Relaxed surfaces of PbSrGaTaO6 (R3)

Miller indices refer to the conventional cell with roughly a = 5.6 Å, c = 13.7 Å. A slab's termination, or an adsorbate's site, needn't be the most stable one. Unless it was free, the lattice is the bulk crystal's, which may come from another functional.

A (01-12) slab (3 Ga, 18 O, 3 Pb, 3 Sr and 3 Ta atoms), relaxed in r2SCAN with the first 10 atoms held:
30
Lattice="5.5903 0 0 0 5.6015 0 0 0 25.4155" pbc="T T F"
Pb 2.796 0 11.657
Sr 5.586 2.801 11.66
O 2.79 2.963 11.659
O 5.587 5.432 11.661
O 4.114 1.318 13.525
O 1.314 1.484 13.519
Ta 0.005 0 13.637
Ga 2.798 2.801 13.638
O 4.276 4.121 13.754
O 1.484 4.287 13.759
O 0.001 0.297 7.723
Pb 5.34 2.51 7.693
O 2.898 2.553 7.716
Sr 2.576 0 7.818
O 1.187 4.007 9.512
O 3.932 4.437 9.572
Ga 5.528 5.583 9.636
Ta 2.744 2.822 9.66
O 1.601 1.223 9.807
O 4.431 1.678 9.763
O 5.588 0.134 15.62
O 2.801 2.647 15.65
Sr 2.812 5.572 15.673
Pb 0.004 2.848 15.818
Ga 0.009 0.018 17.513
Ta 2.801 2.753 17.511
O 1.415 4.195 17.541
O 4.186 4.201 17.536
O 1.417 1.4 17.705
O 4.198 1.411 17.705
